Relaxed surfaces of Ni7Pt (Fm-3m)

Miller indices refer to the conventional cell with roughly a = 7.2 Å. A slab's termination, or an adsorbate's site, needn't be the most stable one. Unless it was free, the lattice is the bulk crystal's, which may come from another functional.

A (111) slab with H2O added as an adsorbate (H2Ni63OPt9, net moment 47.3 μB), relaxed in RPBE with the first 36 atoms held:
75
Lattice="0 8.8865 0 -7.6959 4.4433 0 0 0 24.6928" pbc="T T F"
Pt -5.131 2.962 5.828
Pt 0 2.962 5.828
Pt -2.565 7.405 5.828
Ni -1.281 0.739 5.933
Ni -2.565 2.965 5.933
Ni -6.415 5.183 5.933
Ni -3.846 5.183 5.933
Ni -1.285 5.183 5.933
Ni -5.131 7.408 5.933
Ni 0 7.408 5.933
Ni -6.411 9.626 5.933
Ni -3.85 9.626 5.933
Ni 0 0 7.979
Ni -3.855 2.226 7.957
Ni -1.275 2.226 7.957
Ni -5.131 4.435 7.957
Ni -2.565 4.443 7.979
Ni 0 4.435 7.957
Ni -6.421 6.669 7.957
Ni -3.841 6.669 7.957
Ni -1.29 6.669 7.957
Ni -5.131 8.887 7.979
Ni -2.565 8.878 7.957
Ni -6.406 11.112 7.957
Pt -2.565 1.481 10.049
Ni 0 1.481 10.049
Ni -6.413 3.703 10.049
Ni -3.848 3.703 10.049
Ni -1.283 3.703 10.049
Pt -5.131 5.924 10.049
Ni -2.565 5.924 10.049
Pt 0 5.924 10.049
Ni -6.413 8.146 10.049
Ni -3.848 8.146 10.049
Ni -1.283 8.146 10.049
Ni -5.131 10.368 10.049
Ni -1.282 0.744 12.143
Ni -5.13 2.963 12.134
Ni -0.002 2.963 12.144
Ni -6.414 5.184 12.142
Ni -3.84 5.179 12.147
Ni -5.132 7.406 12.142
Ni -2.565 7.404 12.133
Ni -0.001 7.409 12.142
Ni -6.416 9.625 12.143
Ni -3.852 9.626 12.142
Ni -2.561 2.964 12.151
Ni -1.282 5.179 12.152
Ni -3.853 2.226 14.214
Ni -1.277 2.231 14.25
Ni -5.131 4.442 14.213
Ni -6.417 6.667 14.219
Ni -3.848 6.666 14.212
Ni -1.289 6.667 14.214
Pt -5.133 8.889 14.244
Ni -2.567 8.882 14.21
Pt -0.003 8.887 14.243
Ni -6.411 11.111 14.212
Pt -2.557 4.439 14.276
Ni -0.005 4.433 14.252
Ni -0.001 5.954 16.242
Ni -2.591 10.354 16.24
Ni -6.393 3.692 16.305
Ni -3.912 3.682 16.292
Ni -7.691 5.949 16.295
Ni -5.131 5.926 16.255
Ni -2.579 5.992 16.291
Ni -6.431 8.129 16.297
Ni -3.827 8.135 16.304
Ni -1.322 8.139 16.303
Ni -5.143 10.406 16.303
Ni -1.277 3.7 16.431
O -1.319 3.728 18.676
H -1.547 4.663 18.842
H -2.144 3.241 18.862

A (111) slab with H2O added as an adsorbate (H2Ni63OPt9, net moment 47.4 μB), relaxed in RPBE with the first 36 atoms held:
75
Lattice="0 8.8865 0 -7.6959 4.4433 0 0 0 24.6928" pbc="T T F"
Ni -2.565 1.481 5.932
Ni 0 1.515 5.886
Ni -6.384 3.686 5.886
Ni -3.877 3.686 5.886
Ni -1.253 3.686 5.886
Ni -5.131 5.924 5.932
Ni 0 5.924 5.932
Ni -2.565 5.958 5.886
Ni -6.443 8.129 5.886
Ni -3.818 8.129 5.886
Ni -1.312 8.129 5.886
Ni -5.131 10.402 5.886
Pt 0 0 7.943
Pt -2.565 4.443 7.943
Pt -5.131 8.887 7.943
Ni -3.851 2.223 7.969
Ni -1.28 2.223 7.969
Ni -5.131 4.44 7.969
Ni 0 4.44 7.969
Ni -6.416 6.666 7.969
Ni -3.845 6.666 7.969
Ni -1.285 6.666 7.969
Ni -2.565 8.883 7.969
Ni -6.411 11.11 7.969
Ni -1.283 0.741 10.049
Ni -5.131 2.962 10.049
Ni -2.565 2.962 10.049
Ni 0 2.962 10.049
Ni -6.413 5.184 10.049
Ni -3.848 5.184 10.049
Ni -1.283 5.184 10.049
Ni -5.131 7.405 10.049
Ni -2.565 7.405 10.049
Ni 0 7.405 10.049
Ni -6.413 9.627 10.049
Ni -3.848 9.627 10.049
Ni -0.002 1.484 12.137
Ni -6.412 3.702 12.136
Ni -3.847 3.702 12.145
Ni -1.284 3.702 12.145
Pt -5.13 5.924 12.147
Ni -2.565 5.921 12.14
Pt 0 5.924 12.147
Ni -6.415 8.146 12.136
Ni -3.845 8.144 12.136
Ni -1.285 8.144 12.136
Ni -5.129 10.371 12.137
Pt -2.565 1.483 12.156
Ni 0 0 14.2
Ni -5.13 4.433 14.23
Ni -2.565 4.429 14.243
Ni -0.001 4.433 14.23
Ni -6.424 6.667 14.227
Ni -3.837 6.667 14.232
Ni -1.293 6.667 14.232
Ni -5.131 8.886 14.2
Ni -2.565 8.874 14.233
Ni -6.403 11.11 14.227
Ni -3.841 2.232 14.259
Ni -1.29 2.232 14.259
Ni -3.862 9.611 16.243
Ni -1.268 9.611 16.243
Ni -6.418 5.18 16.252
Ni -3.86 5.189 16.251
Ni -1.271 5.189 16.251
Ni -5.126 7.406 16.253
Ni -0.004 7.406 16.253
Ni -6.409 9.623 16.252
Ni -2.565 2.959 16.402
Pt -7.678 7.405 16.355
Pt -2.565 7.401 16.366
Pt -5.149 11.848 16.355
O -2.565 2.905 18.723
H -3.338 2.339 18.905
H -1.793 2.339 18.905

A (111) slab with H2O added as an adsorbate (H2Ni63OPt9, net moment 47.4 μB), relaxed in RPBE with the first 36 atoms held:
75
Lattice="0 8.8865 0 -7.6959 4.4433 0 0 0 24.6928" pbc="T T F"
Ni -2.565 1.481 5.932
Ni 0 1.515 5.886
Ni -6.384 3.686 5.886
Ni -3.877 3.686 5.886
Ni -1.253 3.686 5.886
Ni -5.131 5.924 5.932
Ni 0 5.924 5.932
Ni -2.565 5.958 5.886
Ni -6.443 8.129 5.886
Ni -3.818 8.129 5.886
Ni -1.312 8.129 5.886
Ni -5.131 10.402 5.886
Pt 0 0 7.943
Pt -2.565 4.443 7.943
Pt -5.131 8.887 7.943
Ni -3.851 2.223 7.969
Ni -1.28 2.223 7.969
Ni -5.131 4.44 7.969
Ni 0 4.44 7.969
Ni -6.416 6.666 7.969
Ni -3.845 6.666 7.969
Ni -1.285 6.666 7.969
Ni -2.565 8.883 7.969
Ni -6.411 11.11 7.969
Ni -1.283 0.741 10.049
Ni -5.131 2.962 10.049
Ni -2.565 2.962 10.049
Ni 0 2.962 10.049
Ni -6.413 5.184 10.049
Ni -3.848 5.184 10.049
Ni -1.283 5.184 10.049
Ni -5.131 7.405 10.049
Ni -2.565 7.405 10.049
Ni 0 7.405 10.049
Ni -6.413 9.627 10.049
Ni -3.848 9.627 10.049
Ni 0 1.483 12.138
Ni -6.412 3.702 12.138
Ni -3.849 3.703 12.138
Ni -1.281 3.702 12.138
Ni -2.566 5.926 12.138
Ni -6.415 8.146 12.138
Ni -3.847 8.146 12.138
Ni -1.284 8.145 12.138
Ni -5.13 10.37 12.138
Pt -2.564 1.482 12.152
Pt -5.132 5.926 12.152
Pt 0 5.923 12.152
Ni 0 0.001 14.207
Ni -3.857 2.227 14.235
Ni -1.271 2.229 14.24
Ni -5.13 4.434 14.235
Ni -2.565 4.444 14.208
Ni 0 4.432 14.241
Ni -6.425 6.673 14.24
Ni -3.838 6.67 14.235
Ni -1.291 6.671 14.236
Ni -5.131 8.887 14.208
Ni -2.566 8.877 14.235
Ni -6.405 11.114 14.236
Ni -2.568 2.967 16.254
Ni -6.416 5.18 16.253
Ni -3.846 5.184 16.257
Ni -1.288 5.184 16.257
Ni -5.128 7.41 16.254
Ni 0 7.41 16.257
Ni -6.408 9.627 16.257
Ni -3.85 9.627 16.257
Ni -1.28 9.623 16.253
Pt -5.13 2.963 16.366
Pt 0 2.962 16.378
Pt -2.566 7.407 16.366
H -0.764 2.295 19.641
O 0 2.895 19.622
H -6.932 6.739 19.641

A (111) slab with NH3 added as an adsorbate (H3NNi63Pt9, net moment 47.1 μB), relaxed in RPBE with the first 36 atoms held:
76
Lattice="0 8.8865 0 -7.6959 4.4433 0 0 0 24.6928" pbc="T T F"
Pt -5.131 2.962 5.828
Pt 0 2.962 5.828
Pt -2.565 7.405 5.828
Ni -1.281 0.739 5.933
Ni -2.565 2.965 5.933
Ni -6.415 5.183 5.933
Ni -3.846 5.183 5.933
Ni -1.285 5.183 5.933
Ni -5.131 7.408 5.933
Ni 0 7.408 5.933
Ni -6.411 9.626 5.933
Ni -3.85 9.626 5.933
Ni 0 0 7.979
Ni -3.855 2.226 7.957
Ni -1.275 2.226 7.957
Ni -5.131 4.435 7.957
Ni -2.565 4.443 7.979
Ni 0 4.435 7.957
Ni -6.421 6.669 7.957
Ni -3.841 6.669 7.957
Ni -1.29 6.669 7.957
Ni -5.131 8.887 7.979
Ni -2.565 8.878 7.957
Ni -6.406 11.112 7.957
Pt -2.565 1.481 10.049
Ni 0 1.481 10.049
Ni -6.413 3.703 10.049
Ni -3.848 3.703 10.049
Ni -1.283 3.703 10.049
Pt -5.131 5.924 10.049
Ni -2.565 5.924 10.049
Pt 0 5.924 10.049
Ni -6.413 8.146 10.049
Ni -3.848 8.146 10.049
Ni -1.283 8.146 10.049
Ni -5.131 10.368 10.049
Ni -1.274 0.735 12.149
Ni -5.132 2.963 12.144
Ni -2.564 2.962 12.141
Ni 0 2.961 12.134
Ni -3.849 5.182 12.14
Ni -1.285 5.184 12.141
Ni -5.132 7.407 12.141
Ni -2.564 7.407 12.134
Ni -6.413 9.629 12.14
Ni -3.847 9.626 12.141
Ni -6.414 5.177 12.155
Ni -7.691 11.852 12.155
Ni -3.851 2.223 14.212
Ni -1.281 2.22 14.214
Pt -2.569 4.447 14.24
Ni -0.002 4.441 14.211
Ni -6.421 6.666 14.212
Ni -3.847 6.668 14.21
Ni -1.288 6.671 14.213
Pt -5.135 8.888 14.24
Ni -2.564 8.886 14.214
Pt -7.68 4.434 14.291
Ni -5.138 4.431 14.254
Ni -6.407 11.12 14.254
Ni -0.032 5.911 16.236
Ni -5.135 5.959 16.236
Ni -2.573 1.486 16.255
Ni -0.022 1.558 16.292
Ni -3.869 3.685 16.285
Ni -1.268 3.696 16.305
Ni -2.586 5.962 16.3
Ni -6.457 8.145 16.301
Ni -3.835 8.136 16.305
Ni -1.361 8.127 16.292
Ni -5.125 10.394 16.284
Ni -6.423 3.708 16.499
N -6.4 3.698 18.556
H -5.587 4.201 18.92
H -6.375 11.631 18.924
H -7.242 13.041 18.914

A (111) slab with NH3 added as an adsorbate (H3NNi63Pt9, net moment 47.3 μB), relaxed in RPBE with the first 36 atoms held:
76
Lattice="0 8.8865 0 -7.6959 4.4433 0 0 0 24.6928" pbc="T T F"
Ni -2.565 1.481 5.932
Ni 0 1.515 5.886
Ni -6.384 3.686 5.886
Ni -3.877 3.686 5.886
Ni -1.253 3.686 5.886
Ni -5.131 5.924 5.932
Ni 0 5.924 5.932
Ni -2.565 5.958 5.886
Ni -6.443 8.129 5.886
Ni -3.818 8.129 5.886
Ni -1.312 8.129 5.886
Ni -5.131 10.402 5.886
Pt 0 0 7.943
Pt -2.565 4.443 7.943
Pt -5.131 8.887 7.943
Ni -3.851 2.223 7.969
Ni -1.28 2.223 7.969
Ni -5.131 4.44 7.969
Ni 0 4.44 7.969
Ni -6.416 6.666 7.969
Ni -3.845 6.666 7.969
Ni -1.285 6.666 7.969
Ni -2.565 8.883 7.969
Ni -6.411 11.11 7.969
Ni -1.283 0.741 10.049
Ni -5.131 2.962 10.049
Ni -2.565 2.962 10.049
Ni 0 2.962 10.049
Ni -6.413 5.184 10.049
Ni -3.848 5.184 10.049
Ni -1.283 5.184 10.049
Ni -5.131 7.405 10.049
Ni -2.565 7.405 10.049
Ni 0 7.405 10.049
Ni -6.413 9.627 10.049
Ni -3.848 9.627 10.049
Ni 0 1.484 12.137
Ni -6.413 3.702 12.135
Ni -3.85 3.699 12.136
Ni -1.28 3.701 12.137
Pt -5.131 5.924 12.147
Ni -2.565 5.925 12.135
Pt 0 5.924 12.147
Ni -6.41 8.148 12.139
Ni -3.847 8.148 12.147
Ni -1.286 8.146 12.136
Ni -5.128 10.367 12.147
Pt -2.568 10.366 12.16
Ni -0.001 0 14.201
Ni -1.271 2.228 14.235
Ni -5.126 4.431 14.226
Ni -2.566 4.442 14.201
Ni -6.421 6.674 14.231
Ni -3.839 6.672 14.226
Ni -1.29 6.675 14.226
Ni -7.691 8.875 14.231
Ni -6.403 11.113 14.226
Ni -5.111 8.897 14.251
Ni -2.585 8.893 14.271
Ni -3.852 11.087 14.271
Ni -1.255 0.735 16.242
Ni -2.556 2.989 16.243
Ni -5.127 7.389 16.243
Ni -6.426 9.639 16.243
Ni -6.414 5.19 16.254
Ni -3.841 5.182 16.251
Ni -1.278 5.18 16.254
Ni -7.694 11.855 16.251
Pt -5.143 2.983 16.352
Pt -7.688 7.41 16.37
Pt -2.553 7.385 16.352
Ni -3.837 9.633 16.5
N -3.829 9.636 18.591
H -4.637 9.124 18.951
H -2.984 9.189 18.951
H -3.871 10.591 18.952
